Relaxed structures: F-43m BeTe(110) on F-43m Li2AgSb(110)

4 cells of BeTe(110) on 3 of Li2AgSb(110), with [1-10] along [1-1-2]; the film is strained by +1.0% and +1.0% in the plane and −0.3% along its normal. The learned potential PET-MAD placed the film on the substrate, for up to three pairs of terminations. DFT then relaxed up to 6 Å on each side of the interface, with the rest of the substrate held and the rest of the film rigid, and the same atoms of each slab alone.

The interface (30 Ag, 40 Be, 60 Li, 30 Sb and 40 Te atoms), relaxed in r2SCAN+rVV10:
200
Lattice="4.6549 6.583 0 -9.3098 6.583 0 0 0 56" pbc="T T F"
Sb -4.654 4.939 7.31
Sb 0.001 4.939 7.31
Sb -4.654 11.522 7.31
Li -2.326 3.525 7.407
Li 2.329 3.525 7.407
Li -2.326 10.108 7.407
Li 0.003 1.508 7.642
Li -4.652 8.091 7.642
Li 0.003 8.091 7.642
Ag -6.98 6.361 7.741
Ag -2.325 6.361 7.741
Ag 2.329 6.361 7.741
Sb -2.329 1.697 9.729
Ag -4.655 3.368 9.737
Ag 0 3.368 9.737
Sb -6.984 8.28 9.729
Sb -2.329 8.28 9.729
Ag -4.655 9.951 9.737
Li -4.651 6.456 9.76
Li 0.004 6.456 9.76
Li -4.651 13.039 9.76
Li -2.327 4.828 9.898
Li 2.328 4.828 9.898
Li -2.327 11.411 9.898
Li 0 1.646 12.098
Li -2.327 3.292 12.098
Li 2.327 3.291 12.098
Sb -4.655 4.937 12.098
Sb 0 4.937 12.098
Ag -6.982 6.583 12.098
Ag -2.327 6.583 12.098
Ag 2.327 6.583 12.098
Li -4.655 8.229 12.098
Li 0 8.229 12.098
Li -2.327 9.874 12.098
Sb -4.655 11.52 12.098
Li 0 0 14.425
Sb -2.327 1.646 14.425
Ag -4.655 3.291 14.425
Ag 0 3.292 14.425
Li -6.982 4.937 14.425
Li -2.327 4.937 14.425
Li 2.327 4.937 14.425
Li -4.655 6.583 14.425
Li 0 6.583 14.425
Sb -6.982 8.229 14.425
Sb -2.327 8.229 14.425
Ag -4.655 9.874 14.425
Li 0 1.646 16.753
Li -2.327 3.292 16.753
Li 2.327 3.292 16.753
Sb -4.655 4.937 16.753
Sb 0 4.937 16.753
Ag -6.982 6.583 16.753
Ag -2.327 6.583 16.753
Ag 2.327 6.583 16.753
Li -4.655 8.229 16.753
Li 0 8.229 16.753
Li -2.327 9.874 16.753
Sb -4.655 11.52 16.753
Li 0 0 19.08
Sb -2.327 1.646 19.08
Ag -4.655 3.291 19.08
Ag 0 3.292 19.08
Li -6.982 4.937 19.08
Li -2.327 4.937 19.08
Li 2.327 4.937 19.08
Li -4.655 6.583 19.08
Li 0 6.583 19.08
Sb -6.982 8.229 19.08
Sb -2.327 8.229 19.08
Ag -4.655 9.874 19.08
Li 0 1.646 21.408
Li -2.327 3.292 21.408
Li 2.327 3.292 21.408
Sb -4.655 4.937 21.408
Sb 0 4.937 21.408
Ag -6.982 6.583 21.408
Ag -2.327 6.583 21.408
Ag 2.327 6.583 21.408
Li -4.655 8.229 21.408
Li 0 8.229 21.408
Li -2.327 9.874 21.408
Sb -4.655 11.52 21.408
Li 0 0 23.735
Sb -2.327 1.646 23.735
Ag -4.655 3.291 23.735
Ag 0 3.292 23.735
Li -6.982 4.937 23.735
Li -2.327 4.937 23.735
Li 2.327 4.937 23.735
Li -4.655 6.583 23.735
Li 0 6.583 23.735
Sb -6.982 8.229 23.735
Sb -2.327 8.229 23.735
Ag -4.655 9.874 23.735
Ag -7.114 6.479 25.892
Li -2.396 9.873 25.944
Li -2.364 3.226 26.006
Sb -0.031 4.993 26.016
Li -0.113 8.009 26.033
Sb -4.764 11.503 26.004
Sb -4.718 4.931 26.136
Ag -2.446 6.563 26.074
Ag 2.349 6.701 26.053
Li -4.643 8.21 26.08
Li 2.268 3.287 26.196
Li -0.018 1.763 26.26
Li -2.186 4.668 28.227
Ag 0.102 9.569 28.19
Li -2.267 11.371 28.206
Li 2.309 5.297 28.295
Sb -2.509 8.402 28.273
Ag -4.897 9.921 28.316
Li -4.566 13.065 28.343
Sb -6.809 7.832 28.422
Sb -2.023 1.729 28.454
Ag 0.232 3.876 28.608
Li -4.421 6.505 28.612
Li 0.084 6.74 28.947
Be -1.043 0.938 30.662
Be 1.312 4.322 30.656
Be -2.849 7.648 30.708
Te -5.537 11.594 30.685
Te -3.063 5.15 30.759
Te 1.299 1.842 30.937
Te -0.58 8.324 31.116
Be -5.104 4.075 31.332
Te -4.295 8.383 32.63
Be -6.605 7.547 32.746
Be -4.349 10.813 32.711
Te -1.94 1.78 32.805
Be -1.932 4.249 32.808
Te -6.68 5.1 32.752
Te 0.366 5.073 32.809
Be 0.457 7.497 33.047
Be -3.166 7.558 34.706
Te -5.452 11.651 34.74
Be -0.756 0.951 34.764
Be -5.466 4.25 34.771
Be 1.537 4.232 34.764
Te -3.15 5.085 34.753
Te -7.753 8.358 34.764
Te -0.842 8.379 34.855
Te -1.965 1.782 36.749
Te -6.62 5.074 36.749
Te 0.362 5.074 36.749
Te -4.293 8.365 36.749
Be -1.96 4.246 36.75
Be -6.615 7.537 36.75
Be 0.367 7.537 36.75
Be -4.288 10.829 36.75
Be -0.797 0.955 38.74
Be -5.452 4.246 38.74
Be 1.531 4.246 38.74
Te -3.129 5.074 38.738
Be -3.124 7.537 38.74
Te -7.784 8.365 38.738
Te -0.802 8.365 38.738
Te -5.457 11.657 38.738
Te -1.965 1.782 40.728
Be -1.96 4.246 40.729
Te -6.62 5.074 40.728
Te 0.362 5.074 40.728
Be -6.615 7.537 40.729
Be 0.367 7.537 40.729
Te -4.293 8.365 40.728
Be -4.288 10.829 40.729
Be -0.797 0.955 42.719
Be -5.452 4.246 42.719
Be 1.531 4.246 42.719
Te -3.129 5.074 42.718
Be -3.124 7.537 42.719
Te -7.784 8.365 42.718
Te -0.802 8.365 42.718
Te -5.457 11.657 42.718
Te -1.958 1.777 44.703
Be -1.95 4.24 44.684
Te -6.613 5.069 44.703
Te 0.37 5.069 44.703
Be -6.604 7.532 44.684
Be 0.378 7.532 44.684
Te -4.285 8.36 44.703
Be -4.277 10.823 44.684
Be -0.802 0.962 46.737
Be -5.457 4.253 46.737
Be 1.526 4.253 46.737
Te -3.133 5.079 46.669
Be -3.129 7.545 46.737
Te -7.788 8.37 46.669
Te -0.806 8.37 46.669
Te -5.461 11.662 46.669
Be -1.62 4.01 48.168
Be -6.275 7.302 48.168
Be 0.707 7.302 48.168
Be -3.947 10.593 48.168
Te -1.883 1.728 48.794
Te -6.538 5.019 48.794
Te 0.444 5.019 48.794
Te -4.211 8.311 48.794

The strained slab of F-43m BeTe(110) alone (40 Be and 40 Te atoms), relaxed in r2SCAN+rVV10:
80
Lattice="4.6549 6.583 0 -9.3098 6.583 0 0 0 32" pbc="T T F"
Te -3.07 5.006 6.939
Te -7.725 8.297 6.939
Te -0.742 8.296 6.939
Te -5.397 11.588 6.938
Be -0.484 0.706 7.565
Be -5.139 3.999 7.566
Be 1.844 3.997 7.566
Be -2.81 7.289 7.567
Be -1.987 4.244 8.998
Be -6.642 7.537 8.998
Be 0.34 7.537 8.998
Be -4.315 10.829 8.998
Te -1.991 1.779 9.067
Te -6.646 5.071 9.066
Te 0.337 5.069 9.066
Te -4.318 8.361 9.066
Te -3.145 5.063 11.031
Te -7.8 8.353 11.031
Te -0.817 8.355 11.031
Te -5.472 11.645 11.031
Be -0.812 0.943 11.051
Be -5.467 4.237 11.051
Be 1.515 4.235 11.052
Be -3.139 7.528 11.051
Te -1.99 1.777 13.017
Be -1.985 4.241 13.018
Te -6.645 5.069 13.017
Te 0.338 5.069 13.017
Be -6.64 7.533 13.018
Be 0.343 7.533 13.018
Te -4.317 8.36 13.017
Be -4.312 10.824 13.018
Be -0.821 0.95 15.008
Be -5.476 4.241 15.008
Be 1.506 4.241 15.008
Te -3.153 5.069 15.006
Be -3.148 7.533 15.008
Te -7.808 8.36 15.006
Te -0.826 8.36 15.006
Te -5.481 11.652 15.006
Te -1.99 1.777 16.996
Be -1.985 4.241 16.997
Te -6.645 5.069 16.996
Te 0.338 5.069 16.996
Be -6.64 7.533 16.997
Be 0.343 7.533 16.997
Te -4.317 8.36 16.996
Be -4.312 10.824 16.997
Be -0.821 0.95 18.987
Be -5.476 4.241 18.987
Be 1.506 4.241 18.987
Te -3.153 5.069 18.986
Be -3.148 7.533 18.987
Te -7.808 8.36 18.986
Te -0.826 8.36 18.986
Te -5.481 11.652 18.986
Te -1.982 1.773 20.971
Be -1.974 4.236 20.952
Te -6.637 5.064 20.971
Te 0.345 5.064 20.971
Be -6.629 7.527 20.952
Be 0.354 7.527 20.952
Te -4.31 8.356 20.971
Be -4.301 10.819 20.952
Te -3.157 5.074 22.937
Te -7.812 8.365 22.937
Te -0.83 8.365 22.937
Te -5.485 11.657 22.937
Be -0.826 0.957 23.005
Be -5.481 4.248 23.005
Be 1.502 4.248 23.005
Be -3.153 7.54 23.005
Be -1.644 4.005 24.436
Be -6.299 7.297 24.436
Be 0.683 7.297 24.436
Be -3.972 10.588 24.436
Te -1.908 1.723 25.062
Te -6.563 5.014 25.062
Te 0.42 5.014 25.062
Te -4.235 8.306 25.062
